Relaxed crystal structures

BiPO4 (P21/c), no spin, relaxed in r2SCAN:
{"group": "P2_1/n", "cell": {"a": 6.774, "b": 6.967, "c": 6.487, "beta": 103.94}, "sites": [["Bi", "4e", 0.2858, 0.1426, 0.0879], ["P", "4e", 0.2981, 0.1624, 0.6133], ["O", "4e", 0.2606, 1.007, 0.4421], ["O", "4e", 0.3767, 0.3425, 0.5189], ["O", "4e", 0.4621, 0.1013, 0.8167], ["O", "4e", 0.1153, 0.2043, 0.7084]]}

BiAsO4 (I41/a), no spin, relaxed in r2SCAN:
{"group": "I4_1/a", "origin": 2, "cell": {"a": 5.096, "c": 11.702}, "sites": [["Bi", "4b", 0, 0.25, 0.625], ["As", "4a", 0, 0.25, 0.125], ["O", "16f", 0.14, 0.0044, 0.2023]]}
